Relaxed structures: amorphous SiO2/HfO2 with an oxide layer of 75% Na and 25% Al

Each slab has the added oxide between SiO2 below and HfO2 above. Learned potentials melted, quenched and relaxed it. DFT then relaxed only its middle, for up to 12 steps.

A slab (Al2Hf24Na6O102Si24), relaxed in r2SCAN:
158
Lattice="10.5 0 0 0 10.5 0 0 0 28" pbc="T T F"
O 3.771 7.743 5.28
O 9.585 5.311 5.383
O 9.465 2.635 5.506
O 9.933 0.17 5.558
O 1.26 6.575 5.557
O 5.697 9.625 5.56
O 1.648 9.165 5.658
O 7.476 1.032 5.921
O 9.752 8.157 5.936
Si 2.315 7.725 5.976
Si 10.224 6.617 6.121
O 6.062 6.858 6.051
Si 5.131 8.196 6.067
Si 9.016 1.282 6.274
O 4.958 1.707 6.257
Si 9.757 3.975 6.311
Si 0.182 9.459 6.274
Si 6.038 0.501 6.383
O 5.662 4.224 6.625
O 0.708 3.971 7.028
Si 4.71 3.021 7.195
O 3.136 3.356 7.223
Si 5.891 5.716 7.225
O 8.655 4.036 7.5
O 2.402 7.455 7.586
O 4.741 8.423 7.637
O 9.818 6.382 7.693
O 0.458 9.829 7.849
O 6.136 0.165 7.943
O 9.345 1.273 7.895
Si 1.774 3.389 8.094
O 4.539 5.926 8.117
O 7.151 5.95 8.214
Si 8.667 5.42 8.334
Si 3.788 7.325 8.393
O 1.317 1.88 8.524
Si 0.189 0.711 8.683
O 5.104 2.772 8.739
O 1.971 4.277 9.434
Si 6.538 0.001 9.496
O 9.057 5.351 9.885
O 3.577 7.87 9.903
O 7.842 9.534 9.897
O 10.26 0.096 10.135
O 6.87 1.462 10.13
Si 5.841 2.783 10.167
O 5.27 9.888 10.276
O 6.608 4.072 10.597
O 9.819 7.827 10.722
Si 9.265 9.4 10.712
Si 3.937 9.14 10.928
O 2.724 10.311 10.945
Si 1.787 4.146 11.055
Si 9.757 6.191 11.09
O 4.598 2.444 11.179
O 1.693 2.503 11.297
Na 8.549 3.367 11.35
O 0.542 5.201 11.371
Na 5.746 5.7 11.831
Si 2.17 1.021 11.935
O 2.947 4.789 12.007
O 4.417 8.58 12.324
O 9.01 9.84 12.288
O 8.811 6.021 12.366
Na 6.303 9.838 12.463
O 0.848 0.512 12.713
Si 4.673 2.152 12.767
O 3.375 1.203 13.027
O 6.133 1.538 13.063
O 9.06 1.88 13.226
Si 9.84 0.436 13.28
O 7.539 4.016 13.59
Si 2.969 4.401 13.636
O 4.374 3.502 13.654
Si 8.149 5.514 13.814
O 1.629 3.532 13.875
Al 7.473 2.301 13.989
O 6.987 6.562 14.097
Na 4.566 7.529 14.31
O 3.143 5.589 14.688
Na 8.474 8.494 14.674
O 9.477 5.32 14.799
O 9.76 10.44 14.781
Hf 0.099 3.543 15.165
Na 5.788 4.156 15.255
O 6.791 2.023 15.532
O 9.183 2.643 16.264
O 1.183 2.129 16.477
O 0.865 4.71 16.499
O 4.118 7.56 16.482
O 4.467 10.158 16.542
O 8.431 7.621 16.627
O 1.027 7.206 16.715
O 1.184 10.077 16.687
Hf 9.909 0.64 16.823
O 4.406 2.189 16.801
Hf 2.839 6.079 16.808
O 8.001 10.387 16.779
Hf 6.128 0.793 16.947
O 7.81 5.041 16.935
O 4.826 5.121 16.988
Hf 9.702 6.109 17.042
Hf 2.824 0.739 17.09
Al 6.35 5.702 17.686
Hf 4.505 8.606 18.131
Hf 1.012 3.353 18.227
Hf 8.139 3.376 18.19
O 2.716 4.508 18.217
Hf 1.096 8.605 18.203
Hf 8.055 8.766 18.199
Hf 4.509 3.501 18.278
O 6.215 9.695 18.363
O 9.861 9.748 18.364
O 6.497 1.925 18.548
O 9.815 4.535 18.468
O 2.852 9.778 18.518
O 9.839 1.929 18.604
O 2.821 7.191 18.649
O 6.308 7.193 18.57
O 2.693 1.984 18.695
O 9.835 7.229 18.716
O 6.353 4.358 18.808
O 1.067 3.091 20.317
O 4.572 3.09 20.311
O 8.071 3.091 20.314
O 1.071 8.341 20.328
O 4.573 8.342 20.328
O 8.075 8.345 20.329
O 1.071 0.564 20.515
O 4.571 0.562 20.514
O 8.071 0.563 20.522
O 1.073 5.816 20.515
O 4.572 5.816 20.511
O 8.072 5.818 20.516
Hf 2.821 1.68 20.798
Hf 6.321 1.678 20.799
Hf 9.82 1.681 20.803
Hf 2.823 6.933 20.808
Hf 6.322 6.933 20.808
Hf 9.823 6.934 20.81
Hf 1.071 4.344 21.902
Hf 4.571 4.343 21.896
Hf 8.07 4.342 21.9
Hf 1.071 9.598 21.91
Hf 4.571 9.597 21.911
Hf 8.071 9.595 21.914
O 2.821 0.247 22.332
O 6.318 0.244 22.335
O 9.822 0.246 22.336
O 6.32 3.049 22.268
O 2.822 3.051 22.267
O 9.818 3.051 22.275
O 2.823 5.491 22.329
O 6.319 5.49 22.329
O 9.821 5.491 22.329
O 2.821 8.303 22.282
O 6.323 8.301 22.283
O 9.824 8.303 22.285

A slab (Al2Hf24Na6O102Si24), relaxed in r2SCAN:
158
Lattice="10.5 0 0 0 10.5 0 0 0 28" pbc="T T F"
O 0.125 0.099 5.096
O 0.422 7.996 5.154
O 2.744 9.601 5.303
O 8.546 9.056 5.4
O 8.246 1.367 5.521
Si 1.164 9.407 5.562
O 7.656 3.997 5.705
O 8.871 6.288 5.663
Si 9.131 0.048 5.803
Si 9.46 7.758 5.884
O 6.388 6.367 6.24
O 4.395 0.877 6.253
O 4.925 8.612 6.318
Si 7.702 5.45 6.439
Si 7.792 2.586 6.51
Si 3.871 9.848 6.488
O 3.899 6.18 6.96
Si 5.206 7.167 7.001
O 3.931 3.467 7.064
O 6.352 2.299 7.164
O 1.158 9.436 7.174
Si 4.771 2.083 7.296
O 9.299 10.493 7.433
O 9.624 7.905 7.519
O 8.867 2.793 7.721
Si 3.706 4.853 7.896
O 7.91 5.144 8.045
Si 10.282 9.322 7.98
O 3.472 9.816 8.076
O 2.251 5.004 8.595
O 5.641 7.363 8.566
O 4.45 1.598 8.809
Si 8.786 3.986 8.832
O 10.273 4.511 9.025
O 4.826 4.96 9.142
Si 3.823 0.195 9.354
O 10.43 9.47 9.563
Si 1.22 4.454 9.751
Si 5.361 6.367 9.832
O 5.154 10.038 10.049
O 2.442 0.434 10.089
O 8.126 3.365 10.171
Na 7.719 8.351 10.222
O 1.735 3.054 10.283
O 7.17 1.107 10.578
O 6.792 6.278 10.582
O 1.859 7.978 10.684
Na 5.451 3.108 10.815
Al 1.289 1.493 10.901
O 9.996 1.549 10.858
O 4.25 6.925 10.865
Si 0.445 8.74 10.933
O 9.799 7.541 11.026
Si 8.471 2.006 11.071
O 0.972 5.418 11.051
Si 6.06 0.116 11.292
Si 3.143 7.806 11.656
O 8.892 5.235 11.838
Si 10.222 6.139 11.788
Si 7.282 5.603 12.048
O 3.659 9.281 11.989
O 4.907 1.001 12.165
O 6.811 9.543 12.158
O 0.441 9.633 12.244
O 6.22 4.5 12.4
O 2.123 1.107 12.477
Si 3.526 0.246 12.702
O 8.142 2.16 12.657
O 7.367 6.807 13.136
O 2.806 7.07 13.078
O 0.22 6.661 13.233
Na 8.767 9.124 13.21
Na 4.975 5.387 14.062
Si 1.503 7.15 14.114
Hf 1.14 0.139 14.191
O 9.662 0.592 14.165
Si 8.688 1.877 14.154
O 3.383 10.394 14.249
Na 5.875 9.901 14.352
O 9.531 3.205 14.558
O 1.252 8.619 14.738
Al 7.763 6.759 14.808
O 1.63 1.927 14.971
O 7.495 1.722 15.267
O 9.151 5.721 15.277
O 1.761 6.053 15.268
O 7.663 8.486 15.295
Si 9.585 4.269 15.73
O 6.572 5.867 15.76
O 0.427 4.042 16.663
Na 2.493 9.071 16.744
O 0.949 0.223 16.799
Hf 2.035 1.912 16.819
O 3.6 0.67 16.995
O 8.497 3.834 17.009
O 3.223 3.785 17.081
Hf 2.18 5.495 17.111
O 3.458 7.036 17.087
O 8.905 0.246 17.177
Hf 7.787 9.009 17.209
Hf 7.54 1.756 17.288
O 8.917 7.267 17.295
Hf 7.4 5.819 17.53
O 6.385 10.485 17.555
O 6.427 7.676 17.963
O 5.844 2.383 18.158
Hf 10.395 0.162 18.534
O 0.727 2.132 18.547
O 0.75 5.666 18.541
Hf 4.666 0.444 18.561
O 5.817 5.285 18.565
Hf 4.488 3.754 18.707
Hf 9.995 3.763 18.662
Hf 4.615 7.179 18.657
O 0.882 8.884 18.656
Hf 10.18 7.368 18.818
O 8.658 2.174 19.055
O 3.924 9.073 19.055
O 3.481 2.037 19.229
O 8.727 5.447 19.186
O 3.364 5.506 19.165
O 8.812 9.065 19.155
O 4.674 0.287 20.8
O 9.926 0.288 20.812
O 4.674 3.794 20.805
O 9.925 3.79 20.813
O 4.673 7.286 20.802
O 9.927 7.285 20.812
O 2.147 0.286 20.998
O 7.399 0.288 21.002
O 2.145 3.79 20.992
O 7.4 3.788 21.002
O 2.144 7.284 20.998
O 7.398 7.288 21.004
Hf 3.263 2.039 21.28
Hf 8.516 2.038 21.292
Hf 3.265 5.538 21.285
Hf 8.516 5.54 21.296
Hf 3.262 9.036 21.282
Hf 8.514 9.038 21.294
Hf 0.681 0.286 22.393
Hf 5.924 0.286 22.386
Hf 0.682 3.787 22.393
Hf 5.928 3.788 22.39
Hf 0.679 7.285 22.396
Hf 5.924 7.287 22.39
O 1.829 2.04 22.809
O 4.631 2.039 22.754
O 7.073 2.038 22.814
O 9.886 2.038 22.767
O 1.828 5.533 22.816
O 4.63 5.546 22.763
O 7.072 5.536 22.818
O 9.883 5.543 22.773
O 1.829 9.034 22.815
O 4.631 9.039 22.755
O 7.073 9.038 22.818
O 9.887 9.039 22.765

A slab (Al2Hf24Na6O102Si24), relaxed in r2SCAN:
158
Lattice="10.5 0 0 0 10.5 0 0 0 28" pbc="T T F"
O 7.008 1.477 5.264
O 7.602 4.289 5.298
O 7.91 9.407 5.35
O 3.692 1.853 5.465
O 8.846 6.849 5.523
O 3.615 4.779 5.565
O 2.352 7.379 5.64
O 5.194 10.15 5.669
O 0.074 8.82 5.873
Si 6.789 10.482 5.909
Si 7.038 2.917 6.034
O 2.514 9.981 5.967
Si 9.007 8.393 6.076
Si 3.836 0.393 6.219
Si 3.943 3.288 6.219
Si 7.943 5.652 6.17
Si 2.973 6.073 6.388
Si 1.629 8.667 6.361
O 6.534 6.389 6.482
O 5.534 3.272 6.575
O 1.665 5.462 7.139
O 8.116 2.613 7.2
O 2.869 3.189 7.449
O 4.109 6.675 7.394
O 8.678 5.124 7.534
O 6.96 10.434 7.53
O 8.649 8.45 7.674
O 3.984 0.674 7.824
O 0.127 3.354 7.753
Si 5.672 6.67 7.813
Si 1.584 4.051 7.917
Si 9.042 3.619 8.048
O 1.655 8.47 7.987
Si 7.398 9.168 8.45
O 6.181 8.06 8.509
O 5.913 5.393 8.781
O 10.377 6.716 9.06
Si 3.487 1.058 9.344
Si 0.834 8.034 9.304
O 2.017 1.508 9.504
O 1.549 4.51 9.515
O 8.939 3.604 9.631
O 4.766 1.956 9.976
O 7.784 9.427 9.958
Si 0.805 5.818 10.098
O 7.812 1.458 10.232
O 1.888 7.085 10.225
O 0.195 9.198 10.181
Na 3.907 8.033 10.314
Si 6.368 5.346 10.373
O 7.812 6.024 10.621
O 3.89 10.376 10.618
Na 0.258 1.556 10.724
Si 7.986 2.974 10.767
O 6.579 3.795 10.83
Si 7.769 0.083 11.076
Si 4.938 0.996 11.285
O 5.234 6.131 11.272
O 10.378 5.566 11.402
O 6.263 0.1 11.706
Al 10.101 8.939 11.834
Si 8.894 6.163 11.853
O 8.812 2.907 12.114
O 9.036 10.387 12.056
O 8.919 7.726 12.192
O 4.647 1.819 12.643
O 0.977 8.369 12.704
O 3.152 6.664 12.794
Si 4.687 6.016 12.862
O 4.494 4.411 13.1
O 8.405 5.416 13.188
Na 5.18 9.035 13.319
Al 8.403 3.73 13.624
Si 2.05 7.609 13.596
Si 5.164 3.005 13.662
O 6.758 3.09 13.893
O 5.554 6.8 13.931
O 3.012 8.893 14.111
Na 7.702 7.584 14.241
Na 8.348 0.897 14.349
O 9.586 3.108 14.728
Na 2.714 4.589 14.737
O 6.489 10.092 14.67
O 1.377 6.69 14.769
O 1.048 0.147 15.024
O 4.456 2.82 15.094
Si 2.414 9.847 15.284
O 3.556 0.234 16.083
O 6.783 4.929 16.409
O 7.02 8.092 16.356
O 1.818 8.76 16.4
Hf 5.759 9.941 16.381
Hf 10.392 3.149 16.519
O 4.219 5.114 16.51
O 9.509 5.14 16.472
O 9.242 1.237 16.582
Hf 0.376 6.644 16.612
O 4.449 8.278 16.556
O 9.771 8.412 16.556
Hf 5.533 3.357 16.743
O 6.206 1.456 16.785
O 1.477 4.512 16.754
Hf 5.666 6.652 16.834
Hf 0.27 10.303 16.977
O 1.315 1.785 17.171
Hf 3.027 1.165 18.001
Hf 2.947 5.045 18.017
Hf 8.172 4.951 18.031
O 1.812 6.761 18.021
Hf 8.261 8.325 18.002
Hf 3.07 8.458 18.039
O 7.055 10.001 18.042
Hf 7.893 1.365 18.076
O 4.005 3.089 18.252
O 6.968 3.248 18.302
O 9.517 3.212 18.387
O 6.999 6.623 18.378
O 1.763 10.123 18.408
O 9.589 6.642 18.49
O 4.303 6.652 18.521
O 4.331 10.137 18.514
O 9.491 10.109 18.564
O 3.126 4.888 20.146
O 8.375 4.877 20.147
O 3.125 8.396 20.15
O 3.125 1.394 20.153
O 8.375 1.376 20.152
O 8.375 8.38 20.15
O 0.404 1.387 20.348
O 5.655 1.385 20.345
O 0.404 4.884 20.348
O 5.654 4.884 20.342
O 0.402 8.389 20.35
O 5.654 8.388 20.344
Hf 4.539 3.135 20.631
Hf 9.79 3.134 20.634
Hf 4.543 6.636 20.628
Hf 9.792 6.633 20.633
Hf 4.538 10.137 20.635
Hf 9.788 10.136 20.637
Hf 1.875 1.389 21.74
Hf 7.124 1.38 21.737
Hf 1.88 4.887 21.734
Hf 7.127 4.879 21.732
Hf 1.877 8.39 21.736
Hf 7.125 8.38 21.735
O 3.173 3.143 22.108
O 8.419 3.128 22.105
O 3.176 6.64 22.1
O 8.424 6.624 22.105
O 3.171 10.141 22.11
O 8.419 10.125 22.111
O 0.729 3.139 22.164
O 5.978 3.133 22.159
O 0.735 6.639 22.159
O 5.982 6.633 22.156
O 0.728 10.142 22.166
O 5.977 10.133 22.163

A slab (Al2Hf24Na6O102Si24), relaxed in r2SCAN:
158
Lattice="10.5 0 0 0 10.5 0 0 0 28" pbc="T T F"
O 0.666 5.363 5.111
O 9.705 2.914 5.193
O 2.442 7.147 5.481
O 10.183 0.298 5.62
O 4.953 0.424 5.552
O 7.594 1.298 5.631
O 0.193 8.203 5.718
O 2.316 9.972 5.718
Si 10.303 4.247 5.927
Si 0.956 6.766 5.935
Si 9.18 1.547 5.97
O 4.221 5.457 5.96
O 5.508 2.968 6.087
Si 6.073 1.426 6.234
O 6.653 5.391 6.225
O 4.506 8.368 6.18
Si 0.749 9.684 6.183
Si 3.874 9.891 6.255
O 9.153 5.271 6.386
Si 3.725 6.947 6.417
Si 5.353 4.503 6.604
O 0.578 3.699 7.248
Si 7.882 5.614 7.23
O 0.909 6.389 7.534
O 9.308 1.839 7.568
O 6.154 0.969 7.8
O 0.769 9.697 7.817
O 3.804 10.355 7.819
O 7.91 7.113 7.881
O 3.369 6.848 8.013
O 5.13 4.514 8.225
Si 10.492 2.656 8.344
O 7.689 4.542 8.451
O 1.204 1.643 8.722
Si 2.011 6.292 8.72
Si 4.909 0.551 8.769
Si 1.211 0.06 9.112
O 4.369 2.05 9.12
O 2.023 4.837 9.341
Si 7.145 7.467 9.324
O 5.585 8.036 9.371
Si 4.895 3.514 9.532
O 9.889 3.044 9.739
O 1.555 7.412 9.826
O 2.575 9.964 9.862
Si 7.563 4.636 10.087
O 5.491 0.029 10.162
O 7.084 6.165 10.272
O 7.621 8.736 10.293
O 0.319 9.817 10.343
O 6.332 3.564 10.366
Si 1.659 8.811 10.639
Si 6.004 9.065 10.619
O 3.837 3.802 10.744
Si 2.393 4.565 10.908
O 8.74 4.508 11.192
Si 9.983 3.4 11.342
O 1.073 3.869 11.534
O 2.863 5.843 11.703
Na 9.328 0.056 12.031
Na 5.924 1.75 12.059
O 2.092 8.538 12.141
O 5.406 8.876 12.108
O 9.677 2.315 12.426
O 7.226 0.076 12.775
Al 2.233 6.942 12.879
Na 4.546 4.636 13.207
O 0.685 6.277 13.325
Si 6.485 9.312 13.374
O 7.26 7.903 13.549
Na 3.539 9.997 13.619
O 4.621 2.288 13.779
O 3.268 6.546 14.217
O 9.928 10.454 14.243
Na 0.616 2.159 14.294
O 8.833 5.473 14.449
Na 8.11 1.267 14.575
Si 10.225 6.281 14.576
O 1.742 9.173 14.821
O 5.722 9.66 14.779
O 2.637 3.573 14.976
O 5.86 5.261 15.022
Hf 7.274 6.584 14.99
O 9.877 7.818 15.017
Si 0.141 9.299 15.017
Si 3.748 2.339 15.103
O 3.161 0.859 15.557
Hf 2.497 5.531 15.642
O 0.396 5.437 15.837
O 4.57 2.845 16.494
O 7.28 8.004 16.502
O 0.116 2.809 16.571
O 7.633 3.062 16.715
O 2.026 7.33 16.724
Hf 2.435 9.624 16.716
O 0.21 9.651 16.685
O 7.841 0.156 16.932
O 7.622 5.558 16.872
O 4.194 8.708 16.915
Hf 6.025 9.595 16.857
Hf 9.334 4.351 16.997
Hf 5.807 4.549 16.99
O 3.952 5.456 16.95
Al 9.29 9.974 17.666
O 2.317 0.795 18.011
O 5.64 0.782 18.036
O 9.589 6.047 18.195
Hf 7.532 1.826 18.26
Hf 3.998 2.027 18.31
Hf 0.696 2.071 18.303
Hf 3.853 7.065 18.295
Hf 7.583 7.091 18.332
O 5.77 6.088 18.44
Hf 0.786 7.144 18.356
O 9.501 0.906 18.612
O 2.366 3.232 18.745
O 5.828 3.281 18.724
O 6.132 8.649 18.716
O 9.25 8.57 18.696
O 2.274 8.708 18.739
O 9.352 3.424 18.762
O 2.256 6.025 18.918
O 0.601 2.225 20.408
O 4.104 2.223 20.403
O 7.602 2.227 20.403
O 0.61 7.476 20.39
O 4.104 7.474 20.401
O 7.603 7.476 20.394
O 0.609 4.751 20.592
O 4.106 4.75 20.593
O 7.607 4.754 20.591
O 0.607 10.006 20.587
O 4.108 10.002 20.599
O 7.605 10.004 20.594
Hf 2.357 3.635 20.887
Hf 5.857 3.637 20.882
Hf 9.355 3.639 20.887
Hf 2.356 8.888 20.879
Hf 5.857 8.889 20.884
Hf 9.356 8.891 20.873
Hf 0.605 0.97 21.988
Hf 4.107 0.974 21.988
Hf 7.606 0.975 21.987
Hf 0.609 6.228 21.976
Hf 4.108 6.221 21.983
Hf 7.608 6.226 21.979
O 9.358 7.522 22.343
O 2.356 2.267 22.363
O 5.854 2.268 22.358
O 9.35 2.271 22.364
O 2.359 5.077 22.408
O 5.857 5.075 22.407
O 9.358 5.082 22.406
O 2.351 7.519 22.354
O 5.86 7.517 22.356
O 2.353 10.325 22.407
O 5.859 10.325 22.415
O 9.358 10.327 22.404

A slab (Al2Hf24Na6O102Si24), relaxed in r2SCAN:
158
Lattice="10.5 0 0 0 10.5 0 0 0 28" pbc="T T F"
O 9.567 7.525 5.125
O 6.724 8.22 5.104
O 1.742 6.793 5.581
O 4.538 7.1 5.625
Si 8.147 7.855 5.893
Si 5.357 8.448 6.042
Si 0.199 6.823 6.103
O 7.968 3.675 6.273
O 10.166 5.298 6.353
Si 3.17 6.574 6.353
O 4.016 9.436 6.384
O 6.979 1.038 6.566
O 5.403 3.307 6.553
O 3.407 5.007 6.604
O 7.877 6.436 6.737
O 8.493 9.266 6.675
Si 6.842 2.643 6.901
Si 8.683 5.002 6.959
O 6.141 8.973 7.399
Si 7.304 10.127 7.386
Si 4.506 4.257 7.52
O 0.11 7.643 7.505
O 3.148 7.397 7.757
Si 3.329 9.028 7.832
O 1.824 9.548 8.082
O 5.345 5.358 8.434
O 6.963 2.756 8.511
O 3.683 3.305 8.531
O 8.854 4.557 8.532
Si 0.592 8.653 8.669
O 7.638 0.006 8.913
O 4.172 9.455 9.148
O 9.391 1.949 9.159
O 10.077 9.801 9.152
Si 8.326 3.202 9.305
Si 9.047 0.426 9.598
Si 4.998 6.136 9.935
O 1.066 7.701 9.884
Si 3.769 2.602 10.062
O 5.765 7.565 10.24
O 3.26 1.038 10.273
O 3.421 6.49 10.278
Na 8.119 6.598 10.535
Si 3.871 10.08 10.58
O 5.219 2.571 10.711
O 7.935 3.521 10.805
Si 2.307 7.504 10.898
O 2.7 3.41 10.995
O 5.669 5.231 11.04
O 9.029 0.407 11.211
O 2.843 9.009 11.276
Al 6.314 3.693 11.44
O 0.31 2.364 11.511
O 5.225 9.912 11.474
Si 5.955 8.404 11.671
O 9.715 6.367 11.92
O 7.475 8.582 11.976
Si 1.59 3.125 12.124
Si 9.997 1.181 12.268
O 1.783 6.993 12.353
O 1.166 4.56 12.711
Si 0.482 6.039 12.735
Na 7.233 0.257 12.77
O 0.657 0.193 12.88
O 5.153 7.761 12.988
O 6.392 3.641 13.165
O 8.969 1.706 13.379
O 2.084 2.306 13.473
Na 8.613 7.619 13.548
Na 2.902 8.542 13.63
Si 1.557 0.835 14.146
O 8.257 5.362 14.292
Si 6.816 4.559 14.39
O 0.179 6.22 14.389
O 2.841 0.015 14.594
O 5.722 5.754 14.639
Si 5.495 7.385 14.579
Na 2.004 4.3 14.829
Na 4.978 0.931 15.075
O 6.806 8.162 15.122
O 0.371 1.022 15.246
Si 9.619 5.215 15.165
O 7.364 0.409 15.302
O 10.281 3.739 15.272
Hf 8.977 1.645 15.402
O 4.198 7.853 15.44
O 7.124 3.499 15.59
Hf 7.321 9.358 16.719
O 9.418 5.514 16.769
O 5.005 2.285 16.932
O 8.992 8.113 16.93
O 9.112 0.126 17.039
O 1.701 7.806 16.977
Hf 3.474 8.973 17.049
O 5.308 9.991 17.02
O 1.939 2.566 17.103
O 1.999 5.026 17.074
O 8.955 2.716 17.176
Al 6.479 3.368 17.205
O 1.877 10.272 17.185
O 5.355 4.767 17.305
Hf 0.232 3.739 17.46
Hf 0.167 9.083 17.518
Hf 3.58 3.663 17.677
O 6.887 7.577 18.092
Hf 8.795 6.577 18.443
O 3.815 7.49 18.364
Hf 1.87 6.446 18.52
Hf 5.324 0.939 18.565
Hf 1.882 1.15 18.645
O 6.93 2.349 18.586
Hf 5.492 6.274 18.644
Hf 8.799 1.322 18.674
O 0.167 2.316 18.921
O 0.075 7.588 18.887
O 7.179 10.344 18.92
O 0.158 5.072 19.007
O 3.629 10.229 19.018
O 3.627 2.277 19.07
O 3.572 5.09 19.128
O 7.281 5.213 19.052
O 0.123 10.315 19.118
O 1.889 0.98 20.724
O 5.401 0.982 20.722
O 8.894 0.987 20.722
O 1.898 6.23 20.717
O 5.393 6.232 20.719
O 8.893 6.235 20.716
O 1.895 3.7 20.913
O 5.394 3.703 20.909
O 8.894 3.708 20.917
O 1.892 8.953 20.914
O 5.394 8.954 20.918
O 8.893 8.958 20.913
Hf 0.145 4.819 21.199
Hf 3.644 4.819 21.2
Hf 7.143 4.821 21.199
Hf 0.143 10.073 21.206
Hf 3.643 10.067 21.205
Hf 7.144 10.073 21.206
Hf 1.893 2.234 22.307
Hf 5.395 2.235 22.304
Hf 8.894 2.235 22.308
Hf 1.892 7.48 22.303
Hf 5.393 7.482 22.305
Hf 8.892 7.485 22.301
O 0.141 0.939 22.683
O 3.646 0.938 22.674
O 7.148 0.94 22.682
O 0.145 3.382 22.731
O 3.644 3.38 22.73
O 7.141 3.383 22.728
O 0.146 6.189 22.671
O 3.644 6.186 22.675
O 7.142 6.189 22.674
O 0.141 8.63 22.73
O 3.64 8.629 22.733
O 7.144 8.631 22.731

A slab (Al2Hf24Na6O102Si24), relaxed in r2SCAN:
158
Lattice="10.5 0 0 0 10.5 0 0 0 28" pbc="T T F"
O 8.241 4.316 5.079
O 5.349 4.508 5.211
O 0.232 5.026 5.198
O 10.277 2.437 5.601
O 2.716 5.594 5.612
O 0.695 7.567 5.669
Si 9.689 3.949 5.785
O 0.072 10.287 5.847
Si 6.854 4.629 5.894
O 8.18 1.117 6.041
Si 1.188 6.043 6.016
O 2.595 9.152 6.028
Si 3.985 4.705 6.137
O 5.634 1.477 6.261
Si 0.996 9.025 6.335
Si 9.772 1.103 6.399
O 3.477 3.138 6.376
O 6.851 6.189 6.404
O 5.046 8.304 6.84
Si 7.044 1.832 6.956
O 6.988 3.467 7.045
Si 4.295 1.884 7.073
Si 3.743 9.258 7.177
Si 5.669 6.847 7.343
O 3.729 0.395 7.39
O 9.613 4.097 7.412
O 4.532 5.652 7.388
O 0.929 5.877 7.627
O 0.747 9.041 7.946
O 9.845 1.242 8.05
O 7.288 1.22 8.452
O 4.702 2.615 8.457
Si 10.188 5.199 8.45
O 3.22 8.6 8.57
O 8.946 6.193 8.735
O 6.398 7.083 8.768
Si 8.679 1.608 9.226
Si 1.745 8.769 9.204
O 0.394 4.571 9.728
Si 7.728 6.708 9.652
O 8.301 3.067 9.893
Si 4.403 3.053 9.979
O 2.99 3.828 10.025
O 1.269 7.426 9.953
O 5.697 3.965 10.173
O 1.992 9.886 10.354
O 8.796 0.619 10.507
O 8.2 8.02 10.505
Na 6.008 10.4 10.533
O 7.541 5.523 10.748
Si 7.182 3.913 10.807
Si 1.605 4.242 10.753
O 4.429 1.786 11.033
Si 1.299 7.066 11.542
O 4.502 9.155 11.493
O 1.035 2.974 11.559
O 1.878 5.564 11.673
Si 2.983 9.498 11.653
O 10.271 7.09 12.04
Si 8.903 7.935 11.998
Si 8.82 0.479 12.136
O 6.993 3.572 12.348
O 2.126 8.229 12.326
O 9.353 9.459 12.424
O 2.776 0.341 12.609
Si 3.878 1.586 12.593
O 9.419 4.232 12.576
O 7.331 0.53 12.749
O 9.815 1.518 12.849
Si 10.472 3.074 12.791
O 7.874 7.194 12.961
O 3.297 2.939 13.135
Hf 7.751 5.197 13.417
O 5.015 1.068 13.619
Na 5.804 7.972 13.551
Na 0.807 9.973 13.693
Si 6.484 0.659 14.181
O 0.726 3.234 14.19
O 5.974 5.512 14.374
Al 2.434 3.355 14.591
O 6.322 9.757 14.946
O 3.099 4.888 15.126
O 8.776 5.122 15.066
O 7.094 1.785 15.195
Na 3.545 0.053 15.36
O 1.77 9.152 15.433
Na 9.348 2.95 15.523
O 2.514 2.109 15.833
Hf 4.783 5.372 15.922
O 7.475 7.56 15.861
Al 8.691 6.398 16.23
Na 1.42 5.703 16.808
O 4.96 7.324 16.83
O 10.093 7.424 16.881
Hf 6.515 8.819 16.931
O 5.073 0.44 17.036
O 5.464 3.703 16.961
O 10.441 0.465 17.079
Hf 6.543 1.854 17.168
O 0.346 3.624 17.193
Hf 1.083 9.017 17.152
Hf 1.457 1.917 17.456
O 7.581 0.074 17.598
O 3.412 5.295 17.772
O 8.508 5.518 17.802
O 2.337 0.005 17.945
O 8.241 2.468 18.098
O 2.26 7.729 18.125
O 7.565 8.11 18.504
Hf 9.238 0.487 18.663
O 2.971 2.376 18.709
Hf 4.375 3.871 18.748
Hf 9.569 3.964 18.652
Hf 4.039 7.172 18.661
Hf 4.066 0.44 18.753
Hf 9.272 7.279 18.804
O 4.948 9.069 19.06
O 10.246 9.152 19.107
O 5.502 2.042 19.151
O 0.047 2.042 19.253
O 0.057 5.629 19.316
O 5.323 5.601 19.333
O 4.096 0.341 20.879
O 9.346 0.343 20.881
O 4.098 3.847 20.88
O 9.348 3.841 20.881
O 4.097 7.342 20.88
O 9.347 7.344 20.88
O 1.373 0.341 21.077
O 6.627 0.343 21.077
O 1.377 3.842 21.076
O 6.626 3.842 21.078
O 1.375 7.338 21.077
O 6.626 7.344 21.075
Hf 0.262 2.092 21.363
Hf 5.514 2.092 21.361
Hf 0.262 5.59 21.363
Hf 5.512 5.593 21.363
Hf 0.261 9.089 21.362
Hf 5.512 9.093 21.362
Hf 2.848 0.34 22.464
Hf 8.1 0.342 22.468
Hf 2.85 3.841 22.466
Hf 8.1 3.842 22.467
Hf 2.849 7.339 22.466
Hf 8.098 7.342 22.465
O 4.146 2.093 22.832
O 9.397 2.095 22.838
O 4.146 5.595 22.839
O 9.394 5.593 22.835
O 4.147 9.092 22.837
O 9.397 9.092 22.839
O 1.705 2.092 22.889
O 6.954 2.091 22.892
O 1.703 5.59 22.893
O 6.953 5.593 22.89
O 1.705 9.09 22.887
O 6.955 9.094 22.889
